Relaxed surfaces of Rh5Mn2Fe2Hg3 (I-4m2)

Miller indices refer to the conventional cell with roughly a = 3.0 Å, c = 42.4 Å. A slab's termination, or an adsorbate's site, needn't be the most stable one. Unless it was free, the lattice is the bulk crystal's, which may come from another functional.

A (115) slab (20 Fe, 30 Hg, 20 Mn and 50 Rh atoms), relaxed in r2SCAN with the first 74 atoms held:
120
Lattice="4.2655 0 0 2.1328 43.706 0 0 0 29.563" pbc="T T F"
Rh 2.133 17.578 11.448
Mn 2.133 0.421 11.53
Hg 3.199 31.609 11.679
Mn 4.266 19.09 11.828
Rh 4.266 36.379 11.78
Rh 4.266 1.933 11.91
Fe 2.133 37.739 12.122
Rh 2.133 20.552 12.196
Fe 2.133 3.365 12.271
Hg 2.133 12.386 12.341
Rh 4.266 39.171 12.482
Rh 4.266 4.726 12.613
Mn 4.266 22.014 12.564
Hg 3.199 9.495 12.713
Rh 4.266 14.265 12.814
Rh 2.133 23.526 12.944
Mn 2.133 40.683 12.863
Hg 2.133 6.605 13.086
Fe 2.133 15.626 13.156
Rh 4.266 42.145 13.23
Fe 4.266 24.958 13.305
Hg 4.266 33.979 13.375
Rh 4.266 17.058 13.516
Rh 2.133 26.318 13.647
Mn 2.133 43.607 13.598
Hg 5.332 31.088 13.747
Rh 2.133 35.858 13.848
Mn 2.133 18.57 13.897
Rh 2.133 1.413 13.979
Hg 4.266 28.198 14.12
Fe 4.266 37.218 14.19
Fe 4.266 2.845 14.339
Rh 4.266 20.032 14.264
Hg 4.266 11.865 14.409
Mn 2.133 21.493 14.632
Rh 2.133 38.65 14.55
Rh 2.133 4.205 14.681
Hg 1.066 8.975 14.781
Rh 2.133 13.745 14.882
Mn 4.266 40.163 14.931
Rh 4.266 23.006 15.013
Hg 4.266 6.085 15.154
Fe 4.266 15.105 15.224
Rh 2.133 41.625 15.299
Fe 2.133 24.438 15.373
Hg 2.133 33.458 15.443
Rh 2.133 16.537 15.584
Rh 4.266 25.798 15.715
Mn 4.266 43.086 15.666
Hg 3.199 30.568 15.816
Rh 4.266 35.338 15.916
Rh 4.266 0.893 16.047
Mn 4.266 18.05 15.965
Hg 2.133 27.678 16.188
Rh 2.133 19.511 16.333
Fe 2.133 36.698 16.258
Fe 2.133 2.325 16.407
Hg 2.133 11.345 16.477
Rh 4.266 38.13 16.619
Rh 4.266 3.685 16.749
Mn 4.266 20.973 16.7
Hg 3.199 8.455 16.85
Rh 4.266 13.225 16.95
Mn 2.133 39.642 16.999
Rh 2.133 22.485 17.081
Hg 2.133 5.564 17.222
Fe 2.133 14.585 17.292
Fe 4.266 23.917 17.441
Rh 4.266 41.104 17.367
Rh 4.266 16.017 17.653
Mn 2.133 42.566 17.735
Rh 2.133 25.278 17.783
Mn 2.133 17.529 18.033
Rh 2.133 0.372 18.115
Hg 2.134 36.159 6.681
Hg 2.532 33.146 7
Rh 4.28 37.491 7.772
Fe 2.142 38.814 8.077
Rh 4.271 40.215 8.445
Mn 2.137 41.719 8.659
Hg 4.236 35.064 9.08
Rh 4.268 43.199 9.125
Mn 4.268 1.015 9.417
Hg 5.138 32.169 9.423
Rh 2.124 36.9 9.744
Rh 2.136 2.46 9.93
Hg 4.287 13.186 10.036
Fe 4.261 38.285 10.091
Fe 4.271 3.878 10.266
Hg 0.801 10.021 10.37
Rh 2.133 39.709 10.43
Hg 4.287 7.003 10.515
Rh 2.144 5.215 10.661
Mn 4.267 41.23 10.792
Rh 2.159 14.783 10.859
Rh 2.134 42.681 11.14
Fe 4.277 16.148 11.157
Hg 2.128 34.532 11.261
Hg 4.268 27.146 18.284
Fe 4.277 1.802 18.406
Rh 4.265 18.975 18.423
Rh 2.158 3.167 18.704
Mn 2.133 20.424 18.771
Rh 2.145 12.736 18.902
Hg 4.286 10.948 19.044
Rh 4.266 21.947 19.133
Hg 0.819 7.939 19.183
Fe 4.271 14.072 19.297
Hg 4.286 4.759 19.531
Fe 2.132 23.367 19.474
Rh 2.137 15.49 19.633
Rh 4.265 24.761 19.813
Mn 4.269 16.936 20.146
Rh 2.134 18.456 20.438
Hg 2.134 26.573 20.432
Mn 4.266 19.935 20.905
Rh 2.133 21.44 21.121
Fe 4.265 22.839 21.478
Rh 2.132 24.164 21.791
Hg 4.265 25.531 22.821

A (110) slab (20 Fe, 30 Hg, 20 Mn and 50 Rh atoms), relaxed in r2SCAN with the first 48 atoms held:
120
Lattice="4.2655 0 0 0 42.3851 0 0 0 23.9374" pbc="T T F"
Hg 3.199 10.596 10.369
Hg 1.066 31.789 10.369
Rh 0 0 11.436
Mn 2.133 1.507 11.436
Rh 0 3.067 11.436
Fe 2.133 4.543 11.436
Rh 0 5.946 11.436
Hg 2.133 7.884 11.436
Hg 0 13.308 11.436
Rh 2.133 15.247 11.436
Fe 0 16.649 11.436
Rh 2.133 18.126 11.436
Mn 0 19.685 11.436
Rh 2.133 21.193 11.436
Mn 0 22.7 11.436
Rh 2.133 24.259 11.436
Fe 0 25.736 11.436
Rh 2.133 27.139 11.436
Hg 0 29.077 11.436
Hg 2.133 34.501 11.436
Rh 0 36.439 11.436
Fe 2.133 37.842 11.436
Rh 0 39.318 11.436
Mn 2.133 40.878 11.436
Hg 1.066 10.596 12.502
Hg 3.199 31.789 12.502
Rh 2.133 0 13.568
Mn 0 1.507 13.568
Rh 2.133 3.067 13.568
Fe 0 4.543 13.568
Rh 2.133 5.946 13.568
Hg 0 7.884 13.568
Hg 2.133 13.308 13.568
Rh 0 15.247 13.568
Fe 2.133 16.649 13.568
Rh 0 18.126 13.568
Mn 2.133 19.685 13.568
Rh 0 21.193 13.568
Mn 2.133 22.7 13.568
Rh 0 24.259 13.568
Fe 2.133 25.736 13.568
Rh 0 27.139 13.568
Hg 2.133 29.077 13.568
Hg 0 34.501 13.568
Rh 2.133 36.439 13.568
Fe 0 37.842 13.568
Rh 2.133 39.318 13.568
Mn 0 40.878 13.568
Hg 2.11 7.649 6.831
Hg 0.022 13.544 6.831
Hg 4.243 28.841 6.831
Hg 2.155 34.736 6.831
Mn 2.126 1.563 7.112
Mn 0.007 19.63 7.112
Mn 4.258 22.756 7.112
Mn 2.14 40.822 7.112
Rh 0 0 7.195
Rh 2.133 21.193 7.195
Rh 4.254 3.099 7.268
Fe 2.112 4.562 7.279
Rh 4.231 5.94 7.334
Rh 2.167 15.253 7.334
Fe 0.021 16.631 7.279
Rh 2.144 18.094 7.268
Rh 2.122 24.291 7.268
Fe 4.244 25.754 7.279
Rh 2.098 27.132 7.334
Rh 0.034 36.445 7.334
Fe 2.154 37.824 7.279
Rh 0.011 39.287 7.268
Hg 1.066 10.596 7.647
Hg 3.199 31.789 7.647
Hg 4.265 8.001 9.221
Hg 2.134 13.191 9.221
Hg 2.132 29.194 9.221
Hg 0.001 34.384 9.221
Rh 2.133 0 9.275
Mn 4.263 1.499 9.287
Rh 2.127 3.068 9.314
Fe 4.258 4.536 9.339
Fe 2.14 16.657 9.339
Rh 0.006 18.125 9.314
Mn 2.136 19.693 9.287
Rh 0 21.193 9.275
Mn 2.13 22.692 9.287
Rh 4.26 24.261 9.314
Fe 2.126 25.728 9.339
Fe 0.007 37.849 9.339
Rh 2.139 39.317 9.314
Mn 0.003 40.886 9.287
Rh 2.12 5.976 9.367
Rh 0.012 15.217 9.367
Rh 4.253 27.168 9.367
Rh 2.145 36.409 9.367
Hg 3.199 10.596 14.666
Hg 1.066 31.789 14.666
Rh 4.262 3.085 15.616
Fe 2.128 4.543 15.635
Rh 4.254 5.935 15.585
Rh 2.144 15.257 15.585
Fe 0.005 16.65 15.635
Rh 2.137 18.108 15.616
Rh 2.129 24.277 15.616
Fe 4.26 25.735 15.635
Rh 2.122 27.128 15.585
Rh 0.011 36.45 15.585
Fe 2.138 37.842 15.635
Rh 0.004 39.3 15.616
Rh 0 0 15.658
Rh 2.133 21.193 15.658
Mn 2.131 1.551 15.751
Mn 0.002 19.641 15.751
Mn 4.264 22.744 15.751
Mn 2.135 40.834 15.751
Hg 2.11 7.643 16.149
Hg 0.023 13.55 16.149
Hg 4.243 28.835 16.149
Hg 2.156 34.742 16.149
Hg 1.066 10.596 16.805
Hg 3.199 31.789 16.805

A (105) slab (16 Fe, 24 Hg, 16 Mn and 40 Rh atoms), relaxed in r2SCAN with the first 40 atoms held:
96
Lattice="3.0162 0 0 0 44.9881 0 0 0 27.8021" pbc="T T F"
Fe 0 16.697 11.903
Fe 1.508 39.191 11.903
Rh 1.508 21.483 12.005
Rh 0 43.977 12.005
Fe 1.508 3.775 12.107
Fe 0 26.269 12.107
Hg 1.508 9.983 12.715
Hg 0 32.477 12.715
Rh 1.508 14.87 12.853
Mn 0 19.557 12.92
Rh 0 37.364 12.853
Mn 1.508 42.051 12.92
Rh 0 1.878 13.033
Rh 1.508 24.372 13.033
Hg 1.508 6.922 13.227
Hg 0 29.417 13.227
Hg 0 12.538 13.624
Hg 1.508 35.032 13.624
Rh 1.508 17.583 13.819
Rh 0 40.077 13.819
Mn 0 22.397 13.931
Mn 1.508 44.892 13.931
Rh 0 4.591 13.998
Rh 1.508 27.085 13.998
Fe 0 15.686 14.744
Fe 1.508 38.18 14.744
Rh 1.508 20.472 14.847
Rh 0 42.966 14.847
Fe 1.508 2.764 14.949
Fe 0 25.258 14.949
Hg 1.508 8.972 15.557
Hg 0 31.466 15.557
Rh 1.508 13.859 15.695
Rh 0 36.353 15.695
Mn 0 18.546 15.762
Mn 1.508 41.04 15.762
Rh 0 0.867 15.875
Rh 1.508 23.361 15.875
Hg 1.508 5.911 16.069
Hg 0 28.405 16.069
Rh 1.508 17.018 7.422
Rh 0 39.512 7.422
Hg 0 14.71 7.821
Hg 1.508 37.204 7.821
Rh 1.508 19.684 8.318
Rh 0 42.178 8.318
Fe 0 17.818 9.129
Fe 1.508 40.312 9.129
Rh 0 0.004 9.272
Rh 1.508 22.498 9.272
Hg 1.508 10.739 9.795
Hg 0 33.233 9.795
Hg 1.508 7.553 10.003
Rh 1.508 15.896 10.028
Hg 0 30.047 10.003
Rh 0 38.39 10.028
Mn 0 20.62 10.092
Mn 1.508 43.114 10.092
Rh 0 2.827 10.318
Rh 1.508 25.321 10.318
Hg 0 13.547 10.718
Hg 1.508 36.041 10.718
Rh 1.508 18.625 11.031
Rh 0 41.119 11.031
Mn 1.508 0.937 11.081
Mn 0 23.431 11.081
Rh 0 5.545 11.278
Rh 1.508 28.039 11.278
Hg 0 11.599 16.633
Hg 1.508 34.093 16.633
Rh 1.508 16.538 16.71
Rh 0 39.033 16.71
Rh 0 3.614 16.82
Mn 0 21.359 16.768
Rh 1.508 26.108 16.82
Mn 1.508 43.853 16.768
Fe 0 14.708 17.452
Fe 1.508 37.202 17.452
Fe 1.508 1.769 17.725
Fe 0 24.263 17.725
Rh 1.508 19.423 17.757
Rh 0 41.917 17.757
Hg 1.508 7.87 18.587
Mn 0 17.524 18.64
Hg 0 30.364 18.587
Mn 1.508 40.018 18.64
Rh 1.508 22.34 18.737
Rh 0 44.834 18.737
Hg 1.508 4.846 19.091
Hg 0 27.341 19.091
Rh 0 2.535 19.611
Mn 0 20.377 19.627
Rh 1.508 25.029 19.611
Mn 1.508 42.871 19.627
Fe 1.508 0.819 20.478
Fe 0 23.313 20.478

A (104) slab (16 Fe, 24 Hg, 16 Mn and 40 Rh atoms, net moment 0.7 μB), relaxed in r2SCAN with the first 41 atoms held:
96
Lattice="3.0162 0 0 0 44.0688 0 0 0 27.365" pbc="T T F"
Mn 1.508 39.729 11.286
Fe 0 23.927 11.492
Rh 0 35.047 11.521
Rh 1.508 19.144 11.699
Hg 0 30.161 11.699
Rh 0 3.242 11.876
Fe 0 14.362 11.905
Mn 1.508 42.628 12.111
Rh 0 37.816 12.31
Hg 0 27.14 12.407
Hg 1.508 32.77 12.441
Rh 1.508 22.094 12.538
Mn 0 17.282 12.737
Fe 1.508 1.48 12.943
Rh 1.508 12.6 12.972
Hg 1.508 7.714 13.149
Rh 0 40.766 13.149
Rh 1.508 24.863 13.327
Fe 1.508 35.983 13.356
Mn 0 20.181 13.562
Rh 1.508 15.369 13.76
Hg 1.508 4.693 13.857
Hg 0 10.323 13.892
Rh 0 43.715 13.989
Mn 1.508 38.903 14.187
Fe 0 23.101 14.393
Rh 0 34.221 14.422
Rh 1.508 18.319 14.6
Hg 0 29.336 14.6
Rh 0 2.416 14.777
Fe 0 13.536 14.806
Mn 1.508 41.803 15.012
Rh 0 36.991 15.211
Hg 0 26.314 15.308
Hg 1.508 31.944 15.342
Rh 1.508 21.268 15.439
Mn 0 16.456 15.638
Fe 1.508 0.654 15.844
Rh 1.508 11.774 15.873
Hg 1.508 6.888 16.05
Rh 0 39.94 16.05
Hg 1.508 9.114 7.331
Rh 1.508 14.304 7.443
Rh 0 42.611 7.459
Hg 1.508 5.888 7.643
Fe 1.508 37.592 7.705
Hg 0 11.99 7.913
Rh 1.508 17.075 8.133
Rh 0 1.234 8.34
Mn 1.508 40.619 8.281
Hg 0 30.752 8.741
Rh 0 35.921 8.665
Rh 1.508 19.973 8.908
Rh 0 3.977 9.078
Fe 0 15.277 9.065
Hg 0 27.566 9.149
Mn 1.508 43.458 9.257
Hg 1.508 33.624 9.376
Rh 0 38.674 9.363
Mn 0 18.148 9.838
Rh 1.508 22.859 9.768
Fe 1.508 2.27 10.044
Rh 1.508 13.425 10.087
Rh 0 41.581 10.221
Hg 1.508 8.483 10.269
Fe 1.508 36.823 10.498
Rh 1.508 25.642 10.551
Mn 0 21.024 10.652
Hg 1.508 5.545 10.885
Hg 0 11.156 10.942
Rh 1.508 16.224 10.91
Rh 0 0.452 11.126
Rh 1.508 24.074 16.196
Fe 1.508 35.187 16.246
Mn 0 19.33 16.461
Rh 1.508 14.516 16.716
Hg 1.508 3.853 16.924
Hg 0 9.574 16.906
Rh 0 42.881 16.94
Mn 1.508 38.06 17.127
Fe 0 22.295 17.223
Rh 0 33.45 17.186
Fe 0 12.738 17.57
Rh 1.508 17.466 17.574
Rh 0 1.565 17.651
Hg 0 28.536 17.783
Mn 1.508 40.955 17.9
Rh 0 36.113 17.993
Rh 1.508 20.449 18.362
Hg 0 25.494 18.371
Hg 1.508 31.475 18.499
Mn 0 15.629 18.576
Fe 1.508 43.964 18.619
Rh 1.508 23.206 19.041
Mn 0 18.545 19.376
Fe 0 21.55 20.025
